Relaxed structures from a DFT study of O on N's site in a stack of monoclinic ZrO2(010) between TiN(001) electrodes with 5.5 more O per nm²

They can include metastable forms and reference structures, such as a clean host or a free molecule. Learned potentials proposed many of the starting structures, and made any amorphous part.

A periodic cell (N59O125Ti60Zr56), relaxed in r2SCAN:
300
Lattice="10.6607 0 0 3.6445 10.1684 0 0.5174 -0.2549 30.6042" pbc="T T T"
Ti 5.851 7.742 0.001
N 4.842 1.331 0.15
N 11.258 2.255 0.117
N 11.97 6.402 0.142
Ti 9.874 6.674 0.068
N 6.124 9.845 0.11
N 8.94 0.421 0.198
N 7.221 3.038 0.16
N 3.056 3.881 0.199
N 5.418 5.622 0.221
N 7.845 7.247 0.237
N 3.685 8.142 0.193
N 10.233 8.945 0.23
N 9.567 4.698 0.254
Ti 11.328 2.148 2.125
N 0.367 0.089 2.225
Ti 8.982 0.498 2.195
N 6.891 0.918 2.198
Ti 4.811 1.355 2.187
N 2.736 1.77 2.201
N 9.274 2.587 2.201
Ti 7.213 3.026 2.228
N 5.123 3.476 2.182
Ti 3.043 3.833 2.232
N 11.664 4.285 2.173
N 7.492 5.15 2.239
Ti 5.415 5.582 2.183
N 3.382 6.019 2.194
Ti 11.985 6.423 2.246
N 9.903 6.827 2.216
N 5.769 7.711 2.205
Ti 3.698 8.187 2.224
N 12.282 8.542 2.197
N 8.161 9.386 2.167
Ti 6.064 9.885 2.186
Ti 9.597 4.667 2.254
Ti 7.824 7.242 2.278
Ti 10.231 8.983 2.261
Ti 6.893 0.931 4.35
N 4.813 1.331 4.32
Ti 2.738 1.722 4.332
N 11.345 2.184 4.326
Ti 9.272 2.602 4.345
N 7.205 3.035 4.329
Ti 5.128 3.346 4.328
N 3.078 3.894 4.333
Ti 11.641 4.286 4.312
O 5.445 5.589 4.339
Ti 3.289 6.048 4.311
N 11.966 6.415 4.337
Ti 9.937 6.824 4.344
Ti 5.756 7.834 4.324
N 3.696 8.13 4.346
N 10.216 8.966 4.346
Ti 8.148 9.44 4.29
N 6.073 9.836 4.326
Ti 0.357 0.079 4.375
N 8.957 0.498 4.352
N 9.601 4.708 4.353
Ti 7.614 5.096 4.352
N 7.815 7.26 4.356
Ti 12.3 8.545 4.359
Ti 4.812 1.312 6.448
Ti 7.229 3.029 6.422
N 5.144 3.472 6.446
Ti 3.057 3.877 6.449
Ti 11.993 6.408 6.434
Ti 7.805 7.299 6.436
Ti 3.7 8.113 6.447
Ti 10.18 8.979 6.442
N 0.341 0.086 6.516
Ti 8.951 0.534 6.473
N 6.89 0.915 6.491
N 2.751 1.768 6.455
Ti 11.35 2.2 6.511
N 9.291 2.598 6.49
N 11.672 4.293 6.504
Ti 9.609 4.674 6.453
N 7.51 5.162 6.455
Ti 5.426 5.624 6.522
N 3.387 6.007 6.475
N 9.896 6.834 6.495
N 5.752 7.704 6.48
N 12.276 8.559 6.501
N 8.142 9.389 6.45
Ti 6.078 9.831 6.476
N 4.862 1.415 8.417
N 3.13 3.854 8.445
N 5.483 5.562 8.409
N 11.969 6.465 8.424
N 5.975 9.815 8.441
N 11.399 2.164 8.484
N 7.227 3.026 8.52
N 9.566 4.686 8.471
N 7.854 7.282 8.516
N 10.185 8.947 8.475
N 8.926 0.549 8.605
Ti 5.164 3.437 8.598
N 3.668 8.12 8.592
Ti 6.899 0.963 8.692
Ti 7.496 5.156 8.739
Ti 9.927 6.754 8.655
Ti 12.249 8.504 8.689
Ti 0.309 0.139 8.752
Ti 5.715 7.797 8.81
Ti 3.322 6.001 8.929
Ti 2.877 1.644 9.029
Ti 11.749 4.256 8.966
Ti 9.316 2.692 9.065
Ti 8.276 9.209 9.064
O 3.701 0.4 10.286
O 2.082 5.17 10.344
O 5.096 3.388 10.534
O 10.659 3.563 10.481
O 10.136 6.261 10.514
O 6.085 8.135 10.546
O 10.731 0.543 10.638
O 6.793 0.823 10.604
O 7.466 5.069 10.552
O 4.331 6.102 10.575
O 12.005 8.591 10.575
O 2.465 2.517 10.676
O 8.913 8.625 10.761
O 8.551 2.523 10.953
Zr 8.776 0.284 11.508
Zr 3.531 4.407 11.551
Zr 9.136 4.65 11.575
Zr 6.412 2.507 11.877
Zr 11.537 2.161 11.969
Zr 10.58 7.607 11.982
Zr 7.825 9.802 12.001
Zr 5.227 7.207 12.136
O 4.893 1.3 12.829
O 9.087 6.284 12.844
O 3.643 6.066 12.923
O 10.05 1.098 12.996
O 12.043 8.883 13.047
O 2.171 0.947 13.102
O 2.265 3.571 13.068
O 10.34 3.634 13.105
O 4.987 3.702 13.123
O 7.669 3.713 13.106
O 4.146 8.584 13.147
O 7.471 1.12 13.156
O 6.728 8.589 13.177
O 9.387 8.826 13.248
O 11.628 6.335 13.306
O 6.382 6.164 13.399
Zr 13.297 7.407 14.085
Zr 3.586 2.297 14.153
Zr 8.923 2.341 14.192
Zr 8.029 7.305 14.239
Zr 6.22 4.544 14.633
Zr 11.571 4.641 14.583
Zr 5.34 9.623 14.578
Zr 10.735 9.709 14.641
O 3.435 0.572 15.282
O 8.718 0.656 15.406
O 2.53 5.72 15.361
O 7.889 5.66 15.416
O 2.136 3.202 15.681
O 4.782 3.196 15.669
O 7.464 3.172 15.733
O 10.148 3.247 15.669
O 3.897 8.301 15.673
O 6.562 8.29 15.742
O 9.25 8.287 15.724
O 11.904 8.319 15.696
O 0.771 0.633 15.972
O 6.065 0.641 16
O 5.241 5.681 16.046
O 10.569 5.714 16.017
Zr 3.538 4.612 16.754
Zr 8.904 4.586 16.811
Zr 8.016 9.679 16.771
Zr 13.37 9.684 16.767
Zr 6.178 2.31 17.23
Zr 11.53 2.315 17.2
Zr 5.314 7.392 17.222
Zr 10.656 7.405 17.219
O 4.456 1.23 17.919
O 9.818 1.238 17.927
O 3.599 6.316 17.925
O 8.957 6.311 17.946
O 2.289 3.7 18.25
O 4.957 3.702 18.329
O 7.626 3.696 18.285
O 10.3 3.703 18.327
O 4.104 8.795 18.33
O 6.769 8.781 18.271
O 9.433 8.796 18.34
O 12.102 8.785 18.251
O 1.804 1.224 18.651
O 7.127 1.224 18.667
O 6.268 6.313 18.681
O 11.602 6.317 18.68
Zr 3.517 2.314 19.378
Zr 8.86 2.302 19.384
Zr 7.996 7.395 19.39
Zr 13.329 7.4 19.384
Zr 6.23 4.593 19.831
Zr 11.56 4.6 19.823
Zr 5.378 9.679 19.827
Zr 10.704 9.676 19.828
O 3.463 0.587 20.523
O 8.79 0.587 20.526
O 2.634 5.668 20.522
O 7.959 5.666 20.53
O 2.127 3.205 20.932
O 4.792 3.198 20.872
O 10.115 3.205 20.865
O 3.943 8.283 20.874
O 6.601 8.284 20.94
O 9.27 8.28 20.878
O 11.935 8.284 20.93
O 7.46 3.206 20.965
O 0.776 0.6 21.263
O 6.132 0.581 21.289
O 5.301 5.663 21.305
O 10.621 5.666 21.296
Zr 3.571 4.587 21.995
Zr 8.897 4.586 22.009
Zr 8.037 9.669 21.994
Zr 13.38 9.679 21.987
Zr 6.186 2.319 22.435
Zr 11.508 2.333 22.424
Zr 5.34 7.386 22.447
Zr 10.66 7.394 22.425
O 4.481 1.213 23.138
O 3.611 6.303 23.148
O 8.932 6.316 23.145
O 9.797 1.221 23.179
O 2.301 3.717 23.487
O 7.651 3.705 23.543
O 10.306 3.715 23.532
O 4.087 8.771 23.521
O 6.76 8.765 23.481
O 9.425 8.777 23.533
O 12.089 8.79 23.464
O 4.976 3.694 23.553
O 1.819 1.226 23.803
O 7.151 1.259 23.88
O 6.261 6.293 23.929
O 11.623 6.308 23.878
Zr 3.517 2.301 24.578
Zr 8.887 2.324 24.639
Zr 7.969 7.364 24.607
Zr 13.302 7.37 24.586
Zr 5.309 9.722 25.012
Zr 10.673 9.708 24.973
Zr 6.272 4.559 25.101
Zr 11.596 4.618 25.076
O 3.333 0.609 25.733
O 7.918 5.714 25.83
O 8.638 0.694 25.876
O 2.615 5.681 25.875
O 3.84 8.298 26.046
O 4.826 3.128 26.082
O 2.185 3.168 26.134
O 10.21 3.275 26.051
O 9.197 8.282 26.091
O 11.885 8.38 26.088
O 6.489 8.338 26.183
O 5.876 0.535 26.338
O 11.243 0.671 26.306
O 7.521 3.236 26.307
O 10.567 5.835 26.41
O 5.195 5.601 26.465
Zr 7.892 9.653 27.211
Zr 13.313 9.672 27.239
Zr 3.607 4.418 27.274
Zr 9.077 4.671 27.27
Zr 5.121 7.337 27.519
Zr 6.213 2.113 27.555
Zr 11.557 2.253 27.631
Zr 10.583 7.645 27.596
O 4.426 1.142 28.373
O 4.205 8.924 28.461
O 10.028 3.314 28.579
O 2.061 3.786 28.63
O 12.26 8.384 28.639
O 2.082 0.808 28.663
O 7.441 0.96 28.685
O 10.209 0.979 28.693
O 5.292 3.513 28.712
O 3.901 5.991 28.667
O 9.147 8.796 28.672
O 7.768 4.842 28.77
O 10.143 6.168 28.824
O 6.582 7.61 28.788
Ti 0.761 -0.112 29.96
Ti 3.351 1.248 30.049
Ti 9.795 2.399 30.255
Ti 7.4 0.765 30.482
Ti 12.299 4.01 30.52
Ti 7.981 4.879 30.523
Ti 12.684 8.305 30.545
Ti 5.519 3.295 30.578
Ti 3.878 5.908 30.567
Ti 8.813 9.035 30.593
